Relaxed crystal structures

Rh2TiIn (I4/mmm), relaxed in r2SCAN:
{"group": "I4/mmm", "cell": {"a": 4.232, "c": 6.911}, "sites": [["Rh", "4d", 0, 0.5, 0.25], ["Ti", "2a", 0, 0, 0], ["In", "2b", 0, 0, 0.5]]}

TiCoRh2 (P4/mmm), relaxed in r2SCAN:
{"group": "P4/mmm", "cell": {"a": 3.926, "c": 3.512}, "sites": [["Ti", "1a", 0, 0, 0], ["Co", "1c", 0.5, 0.5, 0], ["Rh", "2e", 0, 0.5, 0.5]]}

TiNiRh2 (P42/mmc), relaxed in r2SCAN:
{"group": "P4_2/mmc", "cell": {"a": 3.702, "c": 7.669}, "sites": [["Ti", "2e", 0, 0, 0.25], ["Rh", "2f", 0.5, 0.5, 0.25], ["Ni", "2c", 0, 0.5, 0], ["Rh", "2d", 0, 0.5, 0.5]]}

TiRh2Cu (P42/mmc), relaxed in r2SCAN:
{"group": "P4_2/mmc", "cell": {"a": 3.693, "c": 7.886}, "sites": [["Ti", "2e", 0, 0, 0.25], ["Rh", "2f", 0.5, 0.5, 0.25], ["Cu", "2c", 0, 0.5, 0], ["Rh", "2d", 0, 0.5, 0.5]]}

TiNiRh2 (P63/mmc), relaxed in r2SCAN:
{"group": "P6_3/mmc", "cell": {"a": 5.341, "c": 12.861}, "sites": [["Ti", "2b", 0, 0, 0.25], ["Ti", "4f", "1/3", "2/3", 0.0888], ["Ni", "6h", 0.5059, 0.0118, 0.25], ["Rh", "12k", 0.8325, 0.665, 0.0865]]}

TiNiRh2 (Cmcm), relaxed in r2SCAN:
{"group": "Cmcm", "cell": {"a": 5.503, "b": 9.031, "c": 4.269}, "sites": [["Ti", "4c", 0, 0.3405, 0.25], ["Ni", "4c", 0, 0.8401, 0.25], ["Rh", "8g", 0.2443, 0.0925, 0.25]]}
